Relaxed structures: Pnma MoO3(100) on Cmc21 Rb2S3(010)

4 cells of MoO3(100) on 1 of Rb2S3(010), with [010] along [100]; the film is strained by +1.2% and −2.1% in the plane and +0.2% along its normal. The learned potential PET-MAD placed the film on the substrate, for up to three pairs of terminations. DFT then relaxed up to 6 Å on each side of the interface, with the rest of the substrate held and the rest of the film rigid, and the same atoms of each slab alone.

The interface (24 Mo, 72 O, 16 Rb and 24 S atoms), relaxed in r2SCAN+rVV10:
136
Lattice="7.4633 0 0 0 7.6384 0 0 0 56" pbc="T T F"
Rb 7.455 7.507 7.429
Rb 3.727 2.301 7.612
S 2.06 5.098 8.151
S 5.407 5.086 8.159
S 3.736 6.262 8.584
S 7.461 2.425 9.533
S 1.684 1.263 9.98
S 5.772 1.266 9.978
Rb 0.003 5.9 10.638
Rb 3.728 3.905 10.947
Rb 3.732 0.02 12.44
Rb 0 2.132 12.783
S 1.67 5.072 13.379
S 5.793 5.072 13.379
S 0 6.236 13.833
S 3.732 2.417 14.749
S 2.062 1.253 15.202
S 5.402 1.253 15.202
Rb 3.732 5.951 15.798
Rb 0 3.839 16.142
Rb 0 0.02 17.624
Rb 3.732 2.132 17.968
S 2.062 5.072 18.564
S 5.402 5.072 18.564
S 3.732 6.236 19.017
S 0 2.417 19.933
S 1.67 1.253 20.386
S 5.793 1.253 20.386
Rb 0 5.951 20.982
Rb 3.732 3.839 21.326
Rb 3.727 7.551 22.732
Rb 7.459 2.275 23.167
S 1.692 5.081 23.773
S 5.769 5.086 23.77
S 0 6.139 24.278
S 2.083 1.059 25.317
S 5.367 1.062 25.316
S 3.724 2.236 25.265
Rb 3.723 6.069 26.966
Rb 7.454 2.304 27.632
O 1.879 0.234 28.635
O 5.569 0.234 28.635
O 1.903 4.263 28.613
O 5.544 4.264 28.613
Mo 1.863 0.391 30.325
Mo 5.584 0.391 30.325
Mo 1.867 4.242 30.315
Mo 5.58 4.242 30.315
O 1.818 2.246 30.427
O 5.63 2.246 30.426
O 1.894 6.061 30.591
O 5.553 6.061 30.591
O 7.455 0.306 30.826
O 3.724 4.103 30.845
O 7.455 4.161 30.801
O 3.724 0.365 30.854
O 1.857 0.309 32.688
O 5.59 0.309 32.688
O 1.855 4.107 32.683
O 5.591 4.107 32.682
O 3.724 2.144 32.966
O 7.455 2.146 32.95
O 3.724 5.965 32.951
O 7.455 5.965 32.953
Mo 3.723 0.065 33.202
Mo 7.455 0.066 33.202
Mo 3.723 3.882 33.201
Mo 7.455 3.885 33.202
O 3.723 0.2 34.865
O 7.455 0.2 34.865
O 3.723 4.019 34.865
O 7.455 4.019 34.865
O 1.859 2.108 35.461
O 5.591 2.108 35.461
O 1.859 5.928 35.461
O 5.591 5.928 35.461
Mo 1.86 1.995 37.131
Mo 5.591 1.995 37.131
Mo 1.86 5.814 37.131
Mo 5.591 5.814 37.131
O 1.861 0.263 37.394
O 5.593 0.263 37.394
O 1.861 4.082 37.394
O 5.593 4.082 37.394
O 3.727 2.237 37.638
O 7.458 2.237 37.638
O 3.727 6.056 37.638
O 7.458 6.056 37.638
O 1.85 2.236 39.506
O 5.581 2.236 39.506
O 1.85 6.055 39.506
O 5.581 6.055 39.506
O 3.716 0.393 39.755
O 7.447 0.393 39.755
O 3.716 4.212 39.755
O 7.447 4.212 39.755
Mo 3.717 2.481 40.014
Mo 7.448 2.481 40.014
Mo 3.717 6.3 40.014
Mo 7.448 6.3 40.014
O 3.716 2.361 41.684
O 7.448 2.361 41.684
O 3.716 6.18 41.684
O 7.448 6.18 41.684
O 1.854 0.45 42.286
O 5.586 0.45 42.286
O 1.854 4.269 42.286
O 5.586 4.269 42.286
Mo 1.852 0.564 43.952
Mo 5.584 0.564 43.952
Mo 1.852 4.383 43.952
Mo 5.584 4.383 43.952
O 1.84 2.301 44.216
O 5.572 2.301 44.216
O 1.84 6.121 44.216
O 5.572 6.121 44.216
O 3.709 0.325 44.456
O 7.44 0.325 44.456
O 3.709 4.144 44.456
O 7.44 4.144 44.456
O 1.843 0.34 46.343
O 5.575 0.34 46.343
O 1.843 4.159 46.343
O 5.575 4.159 46.343
O 3.709 2.18 46.603
O 7.44 2.18 46.603
O 3.709 5.999 46.603
O 7.44 5.999 46.603
Mo 3.709 0.105 46.861
Mo 7.441 0.105 46.861
Mo 3.709 3.925 46.861
Mo 7.441 3.925 46.861
O 3.709 0.229 48.521
O 7.441 0.229 48.521
O 3.709 4.048 48.521
O 7.441 4.048 48.521

The strained slab of Pnma MoO3(100) alone (24 Mo and 72 O atoms), relaxed in r2SCAN+rVV10:
96
Lattice="7.4633 0 0 0 7.6384 0 0 0 33.6" pbc="T T F"
O 1.868 0.425 6.928
O 5.6 0.426 6.927
O 1.844 4.247 6.927
O 5.575 4.246 6.928
Mo 1.869 0.554 8.588
Mo 5.601 0.554 8.588
Mo 1.843 4.373 8.588
Mo 5.575 4.373 8.588
O 1.86 2.298 8.839
O 5.594 2.298 8.839
O 1.86 6.117 8.839
O 5.59 6.117 8.84
O 3.73 0.315 9.098
O 7.461 0.316 9.099
O 3.721 4.136 9.099
O 7.452 4.134 9.098
O 1.857 0.316 10.975
O 5.589 0.309 10.974
O 1.854 4.129 10.974
O 5.585 4.135 10.975
O 3.719 2.149 11.227
O 7.456 2.149 11.226
O 3.724 5.968 11.227
O 7.451 5.968 11.227
Mo 3.724 0.068 11.483
Mo 7.456 0.068 11.484
Mo 3.718 3.887 11.484
Mo 7.449 3.887 11.484
O 3.722 0.196 13.147
O 7.453 0.196 13.147
O 3.722 4.016 13.147
O 7.453 4.016 13.147
O 1.858 2.105 13.742
O 5.589 2.105 13.742
O 1.858 5.924 13.742
O 5.589 5.924 13.742
Mo 1.858 1.991 15.412
Mo 5.59 1.991 15.412
Mo 1.858 5.811 15.412
Mo 5.59 5.811 15.412
O 1.859 0.26 15.675
O 5.591 0.26 15.675
O 1.859 4.079 15.675
O 5.591 4.079 15.675
O 3.725 2.233 15.92
O 7.457 2.233 15.92
O 3.725 6.053 15.92
O 7.457 6.053 15.92
O 1.848 2.232 17.788
O 5.58 2.232 17.788
O 1.848 6.052 17.788
O 5.58 6.052 17.788
O 3.714 0.39 18.037
O 7.446 0.39 18.037
O 3.714 4.209 18.037
O 7.446 4.209 18.037
Mo 3.715 2.477 18.296
Mo 7.447 2.477 18.296
Mo 3.715 6.297 18.296
Mo 7.447 6.297 18.296
O 3.715 2.358 19.965
O 7.447 2.358 19.965
O 3.715 6.177 19.965
O 7.447 6.177 19.965
O 1.853 0.446 20.567
O 5.584 0.446 20.567
O 1.853 4.265 20.567
O 5.584 4.265 20.567
Mo 1.851 0.561 22.234
Mo 5.582 0.561 22.234
Mo 1.851 4.38 22.234
Mo 5.582 4.38 22.234
O 1.839 2.298 22.498
O 5.571 2.298 22.498
O 1.839 6.117 22.498
O 5.571 6.117 22.498
O 3.707 0.322 22.738
O 7.439 0.322 22.738
O 3.707 4.141 22.738
O 7.439 4.141 22.738
O 1.841 0.337 24.625
O 5.573 0.337 24.625
O 1.841 4.156 24.625
O 5.573 4.156 24.625
O 3.707 2.177 24.885
O 7.439 2.177 24.885
O 3.707 5.996 24.885
O 7.439 5.996 24.885
Mo 3.708 0.102 25.143
Mo 7.439 0.102 25.143
Mo 3.708 3.921 25.143
Mo 7.439 3.921 25.143
O 3.708 0.226 26.803
O 7.439 0.226 26.803
O 3.708 4.045 26.803
O 7.439 4.045 26.803

The interface (24 Mo, 72 O, 16 Rb and 24 S atoms), relaxed in r2SCAN+rVV10:
136
Lattice="7.4633 0 0 0 7.6384 0 0 0 56" pbc="T T F"
S 0.025 2.204 7.299
S 5.763 1.18 7.835
S 1.715 1.127 7.86
Rb 7.451 5.984 8.142
Rb 3.713 3.546 8.786
Rb 3.741 7.635 10.246
Rb 0.004 2.088 10.504
S 5.776 5.039 10.978
S 1.682 5.051 10.979
S 7.455 6.196 11.434
S 3.732 2.417 12.45
S 2.062 1.253 12.904
S 5.402 1.253 12.904
Rb 3.732 5.951 13.5
Rb 0 3.839 13.843
Rb 0 0.02 15.326
Rb 3.732 2.132 15.669
S 2.062 5.072 16.265
S 5.402 5.072 16.265
S 3.732 6.236 16.718
S 0 2.417 17.634
S 1.67 1.253 18.088
S 5.793 1.253 18.088
Rb 0 5.951 18.684
Rb 3.732 3.839 19.027
Rb 3.732 0.02 20.51
Rb 0 2.132 20.853
S 1.67 5.072 21.449
S 5.793 5.072 21.449
S 0 6.252 21.889
S 3.727 2.357 23.044
S 2.035 1.235 23.498
S 5.416 1.229 23.493
Rb 3.724 6.017 23.801
Rb 7.444 3.828 24.107
S 2.026 4.946 26.306
S 5.388 4.946 26.329
Rb 7.432 7.597 26.645
Rb 3.704 2.002 26.817
S 3.7 5.726 27.132
O 1.817 3.034 28.784
O 5.474 3.109 28.82
O 1.757 7.358 28.809
O 5.547 7.45 28.76
Mo 1.782 3.142 30.469
Mo 5.51 3.474 30.469
O 1.777 5.22 30.508
O 5.513 5.281 30.487
Mo 1.782 7.013 30.474
Mo 5.517 7.34 30.457
O 5.508 1.447 30.845
O 1.78 1.399 30.853
O 3.638 3.374 30.981
O 7.383 3.369 30.959
O 3.651 7.147 30.952
O 7.374 7.149 30.973
O 1.778 3.366 32.84
O 5.512 3.387 32.809
O 1.781 7.137 32.809
O 5.511 7.152 32.835
O 3.646 1.492 33.097
O 7.376 1.492 33.097
O 3.643 5.316 33.1
O 7.379 5.315 33.1
Mo 3.642 3.572 33.349
Mo 7.375 7.384 33.349
Mo 7.379 3.571 33.35
Mo 3.648 7.385 33.35
O 3.645 3.443 35.014
O 7.377 3.443 35.014
O 3.645 7.263 35.014
O 7.377 7.263 35.014
O 1.781 1.535 35.609
O 5.513 1.535 35.609
O 1.781 5.354 35.609
O 5.513 5.354 35.609
Mo 1.782 1.648 37.279
Mo 5.513 1.648 37.279
Mo 1.782 5.468 37.279
Mo 5.513 5.468 37.279
O 1.783 3.38 37.542
O 5.515 3.38 37.542
O 1.783 7.199 37.542
O 5.515 7.199 37.542
O 3.649 1.406 37.786
O 7.381 1.406 37.786
O 3.649 5.226 37.786
O 7.381 5.226 37.786
O 1.772 1.407 39.654
O 5.503 1.407 39.654
O 1.772 5.226 39.654
O 5.503 5.226 39.654
O 3.638 3.25 39.903
O 7.37 3.25 39.903
O 3.638 7.069 39.903
O 7.37 7.069 39.903
Mo 3.639 1.162 40.162
Mo 7.371 1.162 40.162
Mo 3.639 4.981 40.162
Mo 7.371 4.981 40.162
O 3.639 1.282 41.832
O 7.37 1.282 41.832
O 3.639 5.101 41.832
O 7.37 5.101 41.832
O 1.777 3.194 42.434
O 5.508 3.194 42.434
O 1.777 7.013 42.434
O 5.508 7.013 42.434
Mo 1.775 3.079 44.1
Mo 5.506 3.079 44.1
Mo 1.775 6.898 44.1
Mo 5.506 6.898 44.1
O 1.763 1.342 44.364
O 5.494 1.342 44.364
O 1.763 5.161 44.364
O 5.494 5.161 44.364
O 3.631 3.318 44.604
O 7.363 3.318 44.604
O 3.631 7.137 44.604
O 7.363 7.137 44.604
O 1.765 3.303 46.491
O 5.497 3.303 46.491
O 1.765 7.122 46.491
O 5.497 7.122 46.491
O 3.631 1.463 46.752
O 7.362 1.463 46.752
O 3.631 5.283 46.752
O 7.362 5.283 46.752
Mo 3.631 3.538 47.009
Mo 7.363 3.538 47.009
Mo 3.631 7.357 47.009
Mo 7.363 7.357 47.009
O 3.632 3.414 48.669
O 7.363 3.414 48.669
O 3.632 7.234 48.669
O 7.363 7.234 48.669
